Relaxed structures from a DFT study of iPrOH adsorbed on fluorinated β-Ga2O3(010), with 2.9 terminal F and 8.7 bridging F per nm²

They can include metastable forms and reference structures, such as a clean host or a free molecule. Learned potentials proposed many of the starting structures, and made any amorphous part.

A slab (C3F32Ga48H8O57), relaxed in r2SCAN+rVV10 with the first 48 atoms held:
148
Lattice="11.595 0 0 -2.9132 11.8541 0 0 0 31" pbc="T T F"
F 0.421 1.846 5.002
F 6.207 1.847 5.006
F 2.45 10.017 5.001
F 8.243 10.016 5
F 1.438 5.93 5.186
F 7.235 5.929 5.186
F 4.337 5.929 5.371
F 10.134 5.93 5.371
Ga 0.072 5.023 6.224
Ga 5.868 5.022 6.224
Ga 2.802 6.839 6.224
Ga 8.6 6.838 6.224
F 1.545 0.019 6.572
F 7.342 0.02 6.572
Ga 1.179 1.976 6.566
Ga 6.975 1.976 6.567
O 1.456 3.825 6.609
F 4.438 3.794 6.647
O 7.253 3.825 6.608
F 10.237 3.793 6.646
O 1.418 8.035 6.608
O 7.216 8.034 6.609
F -1.565 8.067 6.646
F 4.232 8.066 6.645
Ga 1.692 9.885 6.566
Ga 7.489 9.884 6.566
F 1.327 11.842 6.574
F 7.125 11.844 6.573
O 0.003 5.939 7.832
O 2.871 5.923 7.832
O 5.801 5.938 7.832
O 8.669 5.922 7.832
O 2.711 2.022 7.922
O 8.508 2.022 7.923
Ga 2.882 4.02 7.894
Ga 8.68 4.019 7.893
Ga -0.009 7.841 7.893
Ga 5.79 7.84 7.894
O 0.161 9.838 7.921
O 5.959 9.839 7.92
Ga 4.268 1.071 8.055
Ga 10.066 1.071 8.054
O 0.104 1.823 8.086
O 5.9 1.823 8.087
O 2.77 10.037 8.085
O 8.567 10.038 8.085
Ga -1.396 10.79 8.053
Ga 4.402 10.79 8.053
Ga -0.041 4.849 9.321
Ga 5.767 4.843 9.316
Ga 2.904 7.015 9.316
Ga 8.706 7.013 9.315
O 4.158 3.968 9.375
O 9.954 3.959 9.375
O -1.285 7.892 9.371
O 4.51 7.891 9.368
O 7.331 3.834 9.473
O 1.538 3.854 9.468
O 1.336 8.018 9.468
O 7.131 8.013 9.466
O 4.257 0.066 9.587
O 10.066 0.062 9.585
Ga 7.14 1.837 9.571
Ga 1.341 1.861 9.56
Ga 1.54 10.01 9.566
Ga 7.325 10.007 9.56
O -1.396 11.805 9.586
O 4.405 11.78 9.616
O 8.606 5.971 10.841
Ga 2.979 4.086 10.884
Ga 8.777 4.055 10.894
O 0.061 5.875 10.859
O 5.858 5.869 10.856
O 2.806 5.998 10.86
Ga -0.108 7.793 10.887
Ga 5.683 7.786 10.873
O 2.787 2.098 10.989
O 8.585 2.071 10.994
O 0.08 9.781 10.978
O 5.876 9.777 10.99
Ga 4.356 1.084 11.13
Ga 10.165 1.088 11.123
O 5.982 1.925 11.099
O 0.169 1.982 11.078
O 2.701 9.911 11.085
O 8.502 9.896 11.073
Ga -1.49 10.783 11.127
Ga 4.307 10.792 11.207
O 4.212 4.133 12.366
O 10.014 4.131 12.38
Ga 5.859 4.841 12.375
Ga 0.052 4.878 12.397
Ga 2.8 7.018 12.386
Ga 8.621 6.978 12.367
O -1.357 7.746 12.354
O 4.448 7.736 12.368
O 1.609 3.928 12.536
O 7.413 3.906 12.525
O 1.236 7.946 12.517
O 7.065 7.923 12.489
Ga 7.227 9.957 12.55
O 1.447 0.023 12.614
O 4.281 0.012 12.618
O 10.137 0.001 12.606
Ga 1.443 1.923 12.56
Ga 7.233 1.863 12.606
Ga 1.423 9.964 12.568
O 4.338 11.813 12.76
O 8.678 2.116 13.839
F -0.11 2.157 13.818
F 5.667 2.195 13.774
Ga 5.595 7.894 13.815
F 2.928 9.703 13.764
O 5.844 9.72 13.843
F 8.777 9.707 13.798
O -0.017 9.754 13.841
O 2.853 2.139 13.869
Ga 3.132 3.979 13.875
Ga 8.919 3.958 13.881
F 2.775 5.946 13.88
F 5.883 5.936 13.873
F 8.563 5.935 13.871
F 0.076 5.951 13.89
Ga -0.293 7.914 13.875
Ga 4.223 0.928 14.233
Ga 10.066 0.913 14.214
Ga -1.399 10.954 14.221
Ga 4.409 10.872 14.433
F 0.016 0 15.073
F 5.624 0.099 15.113
F 2.817 0.019 15.265
F 8.827 0.03 15.287
F 3.884 4.185 15.449
F -1.063 7.762 15.44
F 9.529 4.148 15.507
O 4.804 7.677 15.518
H 7.465 7.208 15.739
H 4.55 8.609 15.853
F 4.219 10.014 16.029
H 5.412 5.875 16.261
C 5.489 6.908 16.595
C 6.925 7.371 16.679
H 6.98 8.43 16.942
H 7.463 6.797 17.435
H 3.658 6.798 17.715
C 4.689 7.12 17.856
H 4.702 8.17 18.156
H 5.126 6.529 18.66

A slab (C3F32Ga48H8O57), relaxed in r2SCAN+rVV10 with the first 48 atoms held:
148
Lattice="11.595 0 0 -2.9132 11.8541 0 0 0 31" pbc="T T F"
F 0.421 1.846 5.002
F 6.207 1.847 5.006
F 2.45 10.017 5.001
F 8.243 10.016 5
F 1.438 5.93 5.186
F 7.235 5.929 5.186
F 4.337 5.929 5.371
F 10.134 5.93 5.371
Ga 0.072 5.023 6.224
Ga 5.868 5.022 6.224
Ga 2.802 6.839 6.224
Ga 8.6 6.838 6.224
F 1.545 0.019 6.572
F 7.342 0.02 6.572
Ga 1.179 1.976 6.566
Ga 6.975 1.976 6.567
O 1.456 3.825 6.609
F 4.438 3.794 6.647
O 7.253 3.825 6.608
F 10.237 3.793 6.646
O 1.418 8.035 6.608
O 7.216 8.034 6.609
F -1.565 8.067 6.646
F 4.232 8.066 6.645
Ga 1.692 9.885 6.566
Ga 7.489 9.884 6.566
F 1.327 11.842 6.574
F 7.125 11.844 6.573
O 0.003 5.939 7.832
O 2.871 5.923 7.832
O 5.801 5.938 7.832
O 8.669 5.922 7.832
O 2.711 2.022 7.922
O 8.508 2.022 7.923
Ga 2.882 4.02 7.894
Ga 8.68 4.019 7.893
Ga -0.009 7.841 7.893
Ga 5.79 7.84 7.894
O 0.161 9.838 7.921
O 5.959 9.839 7.92
Ga 4.268 1.071 8.055
Ga 10.066 1.071 8.054
O 0.104 1.823 8.086
O 5.9 1.823 8.087
O 2.77 10.037 8.085
O 8.567 10.038 8.085
Ga -1.396 10.79 8.053
Ga 4.402 10.79 8.053
Ga -0.034 4.849 9.319
Ga 5.766 4.845 9.317
Ga 2.905 7.015 9.318
Ga 8.713 7.012 9.32
O 4.158 3.971 9.376
O 9.956 3.969 9.376
O -1.282 7.901 9.374
O 4.514 7.891 9.375
O 1.54 3.85 9.47
O 7.336 3.844 9.468
O 1.339 8.024 9.471
O 7.134 8.005 9.466
O 4.265 0.079 9.614
O 10.066 0.056 9.585
Ga 1.346 1.858 9.562
Ga 7.133 1.853 9.56
Ga 1.529 10.021 9.568
Ga 7.329 9.998 9.558
O -1.395 11.801 9.585
O 4.414 11.796 9.584
Ga 2.986 4.079 10.888
Ga 8.78 4.073 10.891
O 0.057 5.886 10.85
O 5.859 5.857 10.864
O 2.809 5.995 10.86
O 8.608 5.986 10.857
Ga -0.103 7.804 10.893
Ga 5.693 7.772 10.886
O 2.793 2.088 10.994
O 8.594 2.082 10.976
O 0.086 9.794 10.991
O 5.886 9.762 10.98
Ga 10.164 1.077 11.125
O 0.17 1.965 11.077
O 5.969 1.953 11.077
O 2.69 9.927 11.091
O 8.504 9.881 11.073
Ga -1.494 10.777 11.123
Ga 4.315 10.768 11.119
Ga 4.363 1.071 11.198
O 4.198 4.128 12.403
O 10.01 4.123 12.384
Ga 5.849 4.838 12.39
Ga 0.035 4.891 12.385
Ga 2.813 7.033 12.378
Ga 8.62 6.988 12.393
O -1.347 7.742 12.368
O 4.466 7.731 12.368
Ga 7.26 1.888 12.544
O 1.585 3.933 12.506
O 7.419 3.911 12.517
O 7.061 7.932 12.529
O 1.249 7.959 12.517
O 1.451 0.006 12.611
Ga 1.446 1.905 12.556
Ga 7.233 9.936 12.553
Ga 1.433 9.992 12.596
O 4.382 11.841 12.608
O 7.224 11.836 12.61
O 4.337 0.044 12.745
F -0.113 2.148 13.808
O 2.841 2.141 13.841
F 5.761 2.142 13.753
O 8.684 2.096 13.829
O 0.002 9.749 13.85
F 3.009 9.65 13.76
F 8.786 9.709 13.805
Ga 3.023 3.995 13.852
Ga 8.911 3.952 13.884
F 0.088 5.939 13.888
F 5.884 5.901 13.889
F 8.584 5.924 13.883
F 2.781 5.958 13.867
Ga -0.266 7.908 13.882
Ga 5.55 7.878 13.88
O 5.826 9.726 13.854
Ga 10.065 0.898 14.216
Ga -1.389 10.948 14.22
Ga 4.443 10.91 14.21
Ga 4.261 1.001 14.401
F 3.008 11.724 15.091
F 8.654 11.852 15.074
F -0.126 11.848 15.285
F 5.82 11.847 15.264
F 9.454 4.088 15.54
F 4.862 7.716 15.477
F -0.995 7.755 15.461
F 3.419 4.168 15.58
H 6.62 1.796 16.018
H 6.014 4.2 15.959
O 4.556 1.918 16.095
H 4.05 2.77 16.066
C 5.888 2.176 16.725
C 6.075 3.663 16.907
H 7.066 3.84 17.328
H 5.329 4.085 17.584
H 5.742 0.329 17.813
C 5.929 1.384 18.007
H 6.916 1.483 18.462
H 5.183 1.752 18.713
